Relaxed surfaces of Cd2SnSiP4 (I-4)

Miller indices refer to the conventional cell with roughly a = 5.8 Å, c = 11.0 Å. A slab's termination, or an adsorbate's site, needn't be the most stable one. Unless it was free, the lattice is the bulk crystal's, which may come from another functional.

A (110) slab (6 Cd, 12 P, 3 Si and 3 Sn atoms), relaxed in r2SCAN+rVV10 with the first 8 atoms held:
24
Lattice="6.8597 0 0 -1.9709 6.5705 0 0 0 24.8336" pbc="T T F"
Cd 3.43 0 11.307
P 3.741 2.562 11.33
Si -0.985 3.285 11.307
P -0.905 5.536 11.285
P 0.054 2.54 13.161
Cd 0 0 13.355
Sn 2.444 3.285 13.355
P 2.472 5.789 13.549
P 3.406 2.305 6.835
P -0.775 6.007 7.115
Cd 5.554 3.475 7.576
Si 3.156 0.348 7.681
P 2.482 5.758 9.047
Cd 2.505 3.176 9.127
Sn 6.832 0.004 9.242
P 0.065 2.499 9.492
P 3.519 2.246 15.371
P -0.669 5.785 15.448
Si 1.464 6.557 15.431
Cd -0.94 3.207 15.494
Sn 6.635 0.38 17.033
Cd 2.093 3.434 17.086
P 2.385 5.965 17.379
P -0.11 2.601 17.928

A (100) slab (8 Cd, 16 P, 4 Si and 4 Sn atoms), relaxed in r2SCAN+rVV10:
32
Lattice="5.791 0 0 0 11.0069 0 0 0 25.7195" pbc="T T F"
P 3.96 3.227 7.124
P 2.119 1.88 7.225
Sn 3.383 10.907 8.407
Si 0.006 2.634 8.576
Cd 3.221 5.069 8.647
Cd 5.389 8.913 8.93
P 1.155 4.165 9.777
P 4.62 1.4 10.018
P 1.736 9.699 10.011
P 4.133 6.982 10.05
Cd 2.858 2.789 11.251
Sn 5.734 5.577 11.439
Si 2.823 8.289 11.376
Cd 0.132 10.952 11.573
P 1.485 7.074 12.696
P 4.2 9.488 12.757
P 1.411 1.571 13.023
P 4.486 3.985 12.963
Cd 2.764 5.449 14.146
Sn 2.953 0.074 14.281
Si 0.072 2.786 14.343
Cd 0.038 8.293 14.468
P 4.554 1.479 15.669
P 1.159 4.196 15.708
P 4.067 6.904 15.702
P 1.74 9.669 15.943
Cd 3.298 3.409 16.79
Si 2.889 8.137 17.143
Cd 5.466 10.572 17.072
Sn 5.304 5.403 17.313
P 0.776 7.383 18.494
P 4.726 8.73 18.595

A (102) slab (12 Cd, 24 P, 6 Si and 6 Sn atoms), relaxed in r2SCAN+rVV10 with the first 16 atoms held:
48
Lattice="5.791 0 0 0 15.9779 0 0 0 24.6822" pbc="T T F"
P 1.295 15.694 11.179
Cd 2.896 1.692 11.333
P 1.569 3.867 11.297
Si 2.896 5.687 11.333
P 1.601 7.53 11.346
Sn 2.896 9.681 11.333
Cd 2.896 13.676 11.333
P 1.327 11.634 11.508
P 4.19 5.607 13.174
Cd 0 3.588 13.327
Cd 0 7.582 13.327
P 4.464 9.757 13.292
Si 0 11.577 13.327
P 4.496 13.42 13.341
Sn 0 15.571 13.327
P 4.222 1.546 13.503
P 1.132 3.886 6.994
P 1.355 8.165 7.038
P 1.543 11.67 7.109
P 1.135 15.745 7.385
Cd 2.538 1.938 7.732
Cd 2.424 5.932 7.682
Si 2.465 9.794 7.827
Sn 2.568 13.794 7.881
Sn 0.072 3.804 9.227
P 4.207 9.795 9.196
P 4.501 1.658 9.331
Cd 0.03 7.736 9.265
Cd 0.04 11.754 9.266
P 4.53 13.927 9.348
Si 0.005 15.815 9.321
P 4.224 5.737 9.496
P 1.325 11.555 15.147
P 1.586 3.301 15.338
Sn 2.884 5.417 15.333
Cd 2.896 9.545 15.349
P 1.571 15.644 15.327
Si 2.954 1.479 15.419
P 1.408 7.474 15.473
Cd 3.013 13.532 15.473
Si 5.425 7.44 16.723
Cd 5.416 3.32 16.914
Sn 5.366 11.436 16.916
Cd 5.367 15.42 16.959
P 3.866 1.43 17.418
P 4.362 5.651 17.371
P 4.392 9.205 17.519
P 4.179 13.312 17.809

A (101) slab (12 Cd, 24 P, 6 Si and 6 Sn atoms), relaxed in r2SCAN+rVV10 with the first 22 atoms held:
48
Lattice="6.8597 0 0 -1.9709 10.4996 0 0 0 29.7549" pbc="T T F"
Cd 4.415 1.138 11.827
Cd 0 6.388 11.827
P 3.35 3.4 12.315
P -1.066 8.65 12.315
Cd 0.985 2.735 13.108
Cd 3.43 7.985 13.108
P -0.054 4.95 13.929
P 2.39 10.2 13.929
Sn 4.415 4.332 14.389
Sn 0 9.582 14.389
P 0.674 1.114 15.092
P 3.118 6.364 15.092
Si 5.401 0.679 15.67
Si 0.985 5.929 15.67
P 4.388 2.614 16.22
P -0.027 7.864 16.22
Cd 1.971 2.276 16.952
Cd 4.415 7.526 16.952
P 0.905 4.538 17.44
P 3.35 9.788 17.44
Cd 5.401 3.873 18.233
Cd 0.985 9.123 18.233
P 6.186 0.946 7.611
Cd 3.847 1.72 8.495
P 2.496 3.886 8.6
Cd -0.911 7.361 8.595
P 4.47 9.555 8.819
Sn 2.037 8.234 9.011
Sn 0.195 2.924 9.165
P 5.616 5.102 9.822
P 1.064 10.367 10.047
Si 3.411 4.766 10.479
Si -1.068 10.165 10.65
P 2.488 6.744 11.054
P -0.048 1.563 11.234
P 4.171 6.005 19.016
P 2.025 0.899 19.068
Sn 6.445 0.281 19.469
Sn 1.763 5.426 19.619
P 0.467 7.519 20.275
Si 5.125 7.468 20.283
P 5.259 2.328 20.356
Si 3.051 1.954 20.879
P 4.199 9.099 21.367
P 2.189 3.932 21.54
Cd 1.569 9.341 21.692
Cd 0.378 2.117 22.057
P 2.623 0.897 22.764

A (211) slab (10 Cd, 20 P, 5 Si and 5 Sn atoms), relaxed in r2SCAN+rVV10 with the first 14 atoms held:
40
Lattice="6.8597 0 0 -0.4735 10.6725 0 0 0 26.6114" pbc="T T F"
P 1.998 2.259 11.092
Si 2.956 8.316 11.602
P 0.824 8.992 11.858
Sn 1.971 4.496 12.232
P 6.441 5.111 12.697
Cd 0.985 0.677 12.862
P 5.481 1.624 13.28
Cd 6.386 7.53 13.492
P 3.969 8.327 13.613
Si 5.401 3.711 14.123
P 3.268 4.388 14.379
Sn 3.942 10.564 14.753
P 2.025 0.506 15.218
Cd 2.956 6.745 15.383
Sn 4.562 3.888 7.183
P 2.034 3.598 7.526
P 0.793 0.301 8.017
P 6.232 6.943 8.307
Cd 2.574 10.3 8.592
Cd 1.555 5.822 8.654
Si 0.981 2.342 9.045
P 5.686 2.964 9.291
Sn -0.375 9.029 9.585
Cd 5.498 5.412 10.252
P 4.161 9.741 10.349
P 3.062 6.236 10.741
Cd 4.438 1.592 10.954
P 0.616 7.738 15.644
Cd 2.054 2.904 16.111
P 6.48 3.736 16.133
Si 0.534 9.673 16.716
P 5.265 10.645 16.976
Sn 6.513 6.029 17.13
Cd 4.885 2.463 17.619
P 4.229 6.793 17.679
Cd 3.609 9.204 18.14
Si 2.772 5.41 18.45
P 2.712 3.266 18.672
P 1.231 8.976 18.862
P 1.042 6.721 19.161

A (103) slab (16 Cd, 32 P, 8 Si and 8 Sn atoms), relaxed in r2SCAN+rVV10 with the first 22 atoms held:
64
Lattice="10.683 0 0 3.1392 11.1485 0 0 0 26.7771" pbc="T T F"
P 4.267 0.462 11.305
P 5.837 6.036 11.305
Cd 7.24 3.978 11.839
Cd 8.809 9.552 11.839
P 9.66 4.674 12.226
P 11.229 10.249 12.226
Si 11.012 2.916 12.614
Si 12.581 8.49 12.614
P 2.417 3.673 12.984
P 3.987 9.247 12.984
Sn 4.101 1.853 13.389
Sn 5.67 7.428 13.389
P 6.337 2.854 13.939
P 7.907 8.428 13.939
Cd 7.873 0.791 14.163
Cd 9.442 6.366 14.163
P 10.241 1.787 14.404
P 11.811 7.362 14.404
Cd 2.531 5.303 14.938
Cd 4.101 10.878 14.938
P 3.381 0.426 15.325
P 4.951 6 15.325
P 5.033 0.411 7.73
Sn 2.574 0.074 7.998
P 10.48 4.859 7.982
P 5.713 5.195 7.982
P 12.05 10.417 8.008
Cd 8.064 4.105 8.333
Cd 9.677 9.633 8.44
Cd 1.427 3.108 8.824
P 5.214 8.871 8.916
P 4.19 3.759 8.994
Cd 2.707 8.596 9.011
Si 6.415 6.985 9.401
Si 5.147 1.717 9.521
P 8.535 7.809 9.823
P 7.248 2.294 9.978
Sn 8.903 0.446 10.182
Sn 10.311 6.033 10.159
P 0.46 1.556 10.808
P 12.557 7.057 10.862
Cd 5.046 10.537 11.013
Cd 3.476 5.054 11.074
Si 6.208 4.245 15.736
Si 7.898 9.793 15.705
P 8.316 5.024 16.156
P 9.984 10.619 16.172
Sn 9.877 3.115 16.493
Sn 11.731 8.758 16.51
P 1.548 3.894 16.851
P 3.374 9.577 17.094
Cd 3.228 2.064 17.253
Cd 5.026 7.517 17.399
P 7.286 8.722 17.612
P 5.253 3.566 17.721
Cd 9.084 6.851 17.749
Cd 6.86 1.26 18.08
Si 2.18 5.536 18.085
Si 0.288 0.238 18.303
P 9.379 1.76 18.584
P 11.477 7.226 18.576
P 4.304 5.36 18.791
Sn 7.454 10.861 19.04
P 2.081 0.881 19.378
